Relaxed structures: P-3m1 CaMg2Sb2(0001) on Fd-3m Si(110)

7 cells of CaMg2Sb2(0001) on 6 of Si(110), with [1-100] along [1-10]; the film is strained by +0.1% and −4.7% in the plane and +1.5% along its normal. The learned potential PET-MAD placed the film on the substrate, for up to three pairs of terminations. DFT then relaxed up to 6 Å on each side of the interface, with the rest of the substrate held and the rest of the film rigid, and the same atoms of each slab alone.

The interface (21 Ca, 12 H, 42 Mg, 42 Sb and 144 Si atoms), relaxed in r2SCAN+rVV10:
261
Lattice="-7.6806 0 0 -3.8403 -16.293 0 0 0 60.48" pbc="T T F"
H -7.673 -14.07 7.606
H -3.832 -14.07 7.606
H -9.589 -11.713 7.606
H -5.749 -11.713 7.606
H -7.673 -8.639 7.606
H -3.832 -8.639 7.606
H -5.749 -6.282 7.606
H -1.909 -6.282 7.606
H -7.673 -3.208 7.606
H -3.832 -3.208 7.606
H -5.749 -0.851 7.606
H -1.909 -0.851 7.606
Si -9.593 -16.273 8.821
Si -5.753 -16.273 8.821
Si -7.672 -14.938 8.822
Si -3.832 -14.938 8.822
Si -9.593 -10.842 8.821
Si -5.753 -10.842 8.821
Si -7.672 -9.507 8.822
Si -3.832 -9.507 8.822
Si -5.753 -5.411 8.821
Si -1.913 -5.411 8.821
Si -7.672 -4.076 8.822
Si -3.832 -4.076 8.822
Si -7.675 -13.57 10.722
Si -3.834 -13.57 10.722
Si -9.594 -12.216 10.72
Si -5.754 -12.216 10.72
Si -7.675 -8.139 10.722
Si -3.834 -8.139 10.722
Si -5.754 -6.785 10.72
Si -1.913 -6.785 10.72
Si -7.675 -2.708 10.722
Si -3.834 -2.708 10.722
Si -5.754 -1.354 10.72
Si -1.914 -1.354 10.72
Si -9.598 -16.289 12.636
Si -5.758 -16.289 12.636
Si -7.677 -14.934 12.634
Si -3.836 -14.934 12.634
Si -9.598 -10.858 12.636
Si -5.758 -10.858 12.636
Si -7.677 -9.503 12.634
Si -3.836 -9.503 12.634
Si -5.758 -5.427 12.636
Si -1.918 -5.427 12.636
Si -7.677 -4.072 12.634
Si -3.836 -4.072 12.634
Si -7.681 -13.578 14.549
Si -3.84 -13.578 14.549
Si -9.601 -12.22 14.549
Si -5.76 -12.22 14.549
Si -7.681 -8.146 14.549
Si -3.84 -8.146 14.549
Si -5.76 -6.789 14.549
Si -1.92 -6.789 14.549
Si -7.681 -2.716 14.549
Si -3.84 -2.716 14.549
Si -5.76 -1.358 14.549
Si -1.92 -1.358 14.549
Si -7.681 -14.935 16.469
Si -3.84 -14.935 16.469
Si -9.601 -10.862 16.469
Si -5.76 -10.862 16.469
Si -7.681 -9.504 16.469
Si -3.84 -9.504 16.469
Si -5.76 -5.431 16.469
Si -1.92 -5.431 16.469
Si -7.681 -4.073 16.469
Si -3.84 -4.073 16.469
Si -5.76 0 16.469
Si -1.92 0 16.469
Si -7.681 -13.578 18.389
Si -3.84 -13.578 18.389
Si -9.601 -12.22 18.389
Si -5.76 -12.22 18.389
Si -7.681 -8.146 18.389
Si -3.84 -8.146 18.389
Si -5.76 -6.789 18.389
Si -1.92 -6.789 18.389
Si -7.681 -2.716 18.389
Si -3.84 -2.716 18.389
Si -5.76 -1.358 18.389
Si -1.92 -1.358 18.389
Si -7.681 -14.935 20.309
Si -3.84 -14.935 20.309
Si -9.601 -10.862 20.309
Si -5.76 -10.862 20.309
Si -7.681 -9.504 20.309
Si -3.84 -9.504 20.309
Si -5.76 -5.431 20.309
Si -1.92 -5.431 20.309
Si -7.681 -4.073 20.309
Si -3.84 -4.073 20.309
Si -5.76 0 20.309
Si -1.92 0 20.309
Si -7.681 -13.578 22.23
Si -3.84 -13.578 22.23
Si -9.601 -12.22 22.23
Si -5.76 -12.22 22.23
Si -7.681 -8.146 22.23
Si -3.84 -8.146 22.23
Si -5.76 -6.789 22.23
Si -1.92 -6.789 22.23
Si -7.681 -2.716 22.23
Si -3.84 -2.716 22.23
Si -5.76 -1.358 22.23
Si -1.92 -1.358 22.23
Si -7.681 -14.935 24.15
Si -3.84 -14.935 24.15
Si -9.601 -10.862 24.15
Si -5.76 -10.862 24.15
Si -7.681 -9.504 24.15
Si -3.84 -9.504 24.15
Si -5.76 -5.431 24.15
Si -1.92 -5.431 24.15
Si -7.681 -4.073 24.15
Si -3.84 -4.073 24.15
Si -5.76 0 24.15
Si -1.92 0 24.15
Si -9.62 -12.246 26.044
Si -5.744 -12.229 26.045
Si -7.683 -8.127 26.034
Si -7.678 -13.569 26.063
Si -3.846 -13.618 26.125
Si -3.841 -8.144 26.109
Si -5.761 -6.784 26.06
Si -1.93 -6.787 26.051
Si -7.688 -2.746 26.137
Si -3.848 -2.727 26.101
Si -5.773 -1.373 26.066
Si -1.92 -1.363 26.068
Si -5.758 -10.859 27.928
Si -9.596 -10.82 27.929
Si -7.668 -9.496 27.905
Si -7.694 -14.916 27.972
Si -5.782 -5.463 28.016
Si -1.938 -5.488 28.001
Si -3.85 -4.129 28.017
Si -5.737 -0.011 27.968
Si -1.958 -0.022 27.99
Si -3.836 -14.98 28.094
Si -3.851 -9.498 28.061
Si -7.716 -4.113 28.119
Si -9.473 -12.466 29.542
Si -5.797 -12.163 29.828
Si -5.843 -6.978 29.771
Si -7.729 -8.334 29.916
Si -1.853 -6.819 29.901
Si -3.886 -2.747 29.931
Si -5.777 -1.314 29.886
Si -2.024 -1.286 29.949
Si -7.564 -13.681 29.98
Si -3.856 -13.466 29.986
Si -3.805 -8.109 30.026
Si -7.748 -2.569 29.98
Mg -8.865 -5.047 31.837
Mg -1.536 -0.012 32.143
Mg -5.291 -11.413 32.212
Mg -8.579 -9.339 32.155
Mg -8.647 -14.056 32.302
Mg -5.238 -6.611 32.266
Sb -3.824 -4.181 32.291
Mg -5.18 -1.658 32.345
Sb -3.808 -13.971 32.647
Sb -3.732 -9.066 32.576
Sb -7.782 -2.525 32.833
Sb -7.717 -11.6 33.461
Sb -7.661 -6.928 33.473
Sb -7.614 -16.169 33.753
Ca -2.57 -2.381 34.929
Ca -10.341 -16.185 35.038
Ca -10.291 -11.6 34.955
Ca -6.404 -9.26 35.035
Ca -2.572 -7.007 35.023
Ca -6.45 -4.511 34.955
Ca -6.355 -13.805 35.086
Sb -5.159 -16.239 36.892
Sb -9.017 -13.89 36.895
Sb -5.132 -11.553 36.893
Sb -9.013 -9.253 36.885
Sb -5.15 -6.903 36.853
Sb -1.331 -4.599 36.858
Sb -5.166 -2.275 36.857
Mg -7.773 -16.226 37.841
Mg -3.932 -13.899 37.841
Mg -7.773 -11.571 37.841
Mg -3.932 -9.243 37.841
Mg -7.773 -6.916 37.841
Mg -3.932 -4.588 37.841
Mg -7.773 -2.261 37.841
Mg -5.138 -16.227 39.792
Mg -8.979 -13.9 39.792
Mg -5.138 -11.572 39.792
Mg -8.979 -9.244 39.792
Mg -5.138 -6.917 39.792
Mg -1.298 -4.589 39.792
Mg -5.138 -2.262 39.792
Sb -7.739 -16.227 40.761
Sb -3.899 -13.899 40.761
Sb -7.739 -11.572 40.761
Sb -3.899 -9.244 40.761
Sb -7.739 -6.917 40.761
Sb -3.899 -4.589 40.761
Sb -7.739 -2.262 40.761
Ca -10.296 -16.227 42.644
Ca -6.456 -13.9 42.644
Ca -10.296 -11.572 42.644
Ca -6.456 -9.245 42.644
Ca -2.615 -6.917 42.644
Ca -6.456 -4.59 42.644
Ca -2.616 -2.262 42.644
Sb -5.172 -16.226 44.525
Sb -9.013 -13.899 44.525
Sb -5.172 -11.571 44.525
Sb -9.013 -9.243 44.525
Sb -5.172 -6.916 44.525
Sb -1.332 -4.588 44.525
Sb -5.172 -2.261 44.525
Mg -7.773 -16.226 45.494
Mg -3.932 -13.899 45.494
Mg -7.773 -11.571 45.494
Mg -3.932 -9.243 45.494
Mg -7.773 -6.916 45.494
Mg -3.932 -4.588 45.494
Mg -7.773 -2.261 45.494
Mg -5.138 -16.227 47.445
Mg -8.979 -13.9 47.445
Mg -5.138 -11.572 47.445
Mg -8.979 -9.244 47.445
Mg -5.138 -6.917 47.445
Mg -1.298 -4.589 47.445
Mg -5.138 -2.262 47.445
Sb -7.739 -16.227 48.414
Sb -3.899 -13.899 48.414
Sb -7.739 -11.572 48.414
Sb -3.899 -9.244 48.414
Sb -7.739 -6.917 48.414
Sb -3.899 -4.589 48.414
Sb -7.739 -2.262 48.414
Ca -10.311 -16.228 50.274
Ca -6.471 -13.9 50.274
Ca -10.311 -11.573 50.274
Ca -6.471 -9.245 50.274
Ca -2.631 -6.918 50.274
Ca -6.471 -4.59 50.274
Ca -2.631 -2.263 50.274
Sb -5.186 -16.229 52.246
Sb -9.026 -13.901 52.246
Sb -5.186 -11.573 52.246
Sb -9.026 -9.246 52.246
Sb -5.186 -6.918 52.246
Sb -1.345 -4.591 52.246
Sb -5.186 -2.263 52.246
Mg -7.795 -16.227 52.929
Mg -3.954 -13.899 52.929
Mg -7.795 -11.571 52.929
Mg -3.954 -9.244 52.929
Mg -7.795 -6.916 52.929
Mg -3.954 -4.589 52.929
Mg -7.795 -2.261 52.929

The strained slab of P-3m1 CaMg2Sb2(0001) alone (21 Ca, 42 Mg and 42 Sb atoms), relaxed in r2SCAN+rVV10:
105
Lattice="-7.6806 0 0 -3.8403 -16.293 0 0 0 33.6" pbc="T T F"
Mg -5.138 -16.178 6.516
Mg -8.981 -13.852 6.515
Mg -5.141 -11.522 6.519
Mg -8.978 -9.197 6.516
Mg -5.137 -6.869 6.516
Mg -1.298 -4.542 6.516
Mg -5.138 -2.215 6.516
Sb -7.744 -16.181 7.201
Sb -3.906 -13.851 7.203
Sb -7.748 -11.525 7.202
Sb -3.904 -9.198 7.202
Sb -7.745 -6.87 7.2
Sb -3.904 -4.543 7.202
Sb -7.744 -2.215 7.2
Ca -10.29 -16.183 9.173
Ca -6.45 -13.855 9.173
Ca -10.287 -11.527 9.172
Ca -6.448 -9.197 9.174
Ca -2.609 -6.873 9.173
Ca -6.45 -4.545 9.173
Ca -2.609 -2.217 9.173
Sb -5.184 -16.182 11.035
Sb -9.024 -13.854 11.036
Sb -5.184 -11.527 11.034
Sb -9.024 -9.2 11.036
Sb -5.184 -6.872 11.036
Sb -1.344 -4.544 11.035
Sb -5.184 -2.217 11.035
Mg -7.791 -16.183 11.997
Mg -3.951 -13.855 11.997
Mg -7.791 -11.528 11.997
Mg -3.951 -9.2 11.997
Mg -7.791 -6.872 11.997
Mg -3.951 -4.545 11.997
Mg -7.791 -2.217 11.997
Mg -5.157 -16.184 13.948
Mg -8.997 -13.856 13.948
Mg -5.157 -11.528 13.948
Mg -8.997 -9.201 13.948
Mg -5.157 -6.873 13.948
Mg -1.317 -4.546 13.948
Mg -5.157 -2.218 13.948
Sb -7.758 -16.184 14.917
Sb -3.917 -13.856 14.917
Sb -7.758 -11.528 14.917
Sb -3.917 -9.201 14.917
Sb -7.758 -6.873 14.917
Sb -3.917 -4.546 14.917
Sb -7.758 -2.218 14.917
Ca -10.315 -16.184 16.8
Ca -6.474 -13.856 16.8
Ca -10.315 -11.529 16.8
Ca -6.474 -9.201 16.8
Ca -2.634 -6.874 16.8
Ca -6.474 -4.546 16.8
Ca -2.634 -2.218 16.8
Sb -5.191 -16.183 18.682
Sb -9.031 -13.855 18.682
Sb -5.191 -11.527 18.682
Sb -9.031 -9.2 18.682
Sb -5.191 -6.872 18.682
Sb -1.351 -4.545 18.682
Sb -5.191 -2.217 18.682
Mg -7.791 -16.183 19.65
Mg -3.951 -13.855 19.65
Mg -7.791 -11.528 19.65
Mg -3.951 -9.2 19.65
Mg -7.791 -6.872 19.65
Mg -3.951 -4.545 19.65
Mg -7.791 -2.217 19.65
Mg -5.157 -16.184 21.601
Mg -8.997 -13.856 21.601
Mg -5.157 -11.528 21.601
Mg -8.997 -9.201 21.601
Mg -5.157 -6.873 21.601
Mg -1.317 -4.546 21.601
Mg -5.157 -2.218 21.601
Sb -7.758 -16.184 22.57
Sb -3.917 -13.856 22.57
Sb -7.758 -11.528 22.57
Sb -3.917 -9.201 22.57
Sb -7.758 -6.873 22.57
Sb -3.917 -4.546 22.57
Sb -7.758 -2.218 22.57
Ca -10.33 -16.185 24.43
Ca -6.489 -13.857 24.43
Ca -10.33 -11.53 24.43
Ca -6.49 -9.202 24.43
Ca -2.649 -6.874 24.43
Ca -6.489 -4.547 24.43
Ca -2.649 -2.219 24.43
Sb -5.204 -16.185 26.402
Sb -9.045 -13.857 26.402
Sb -5.204 -11.53 26.402
Sb -9.045 -9.202 26.402
Sb -5.204 -6.875 26.402
Sb -1.364 -4.547 26.402
Sb -5.204 -2.22 26.402
Mg -7.813 -16.183 27.085
Mg -3.973 -13.855 27.085
Mg -7.813 -11.528 27.085
Mg -3.973 -9.2 27.085
Mg -7.813 -6.873 27.085
Mg -3.973 -4.545 27.085
Mg -7.813 -2.218 27.085
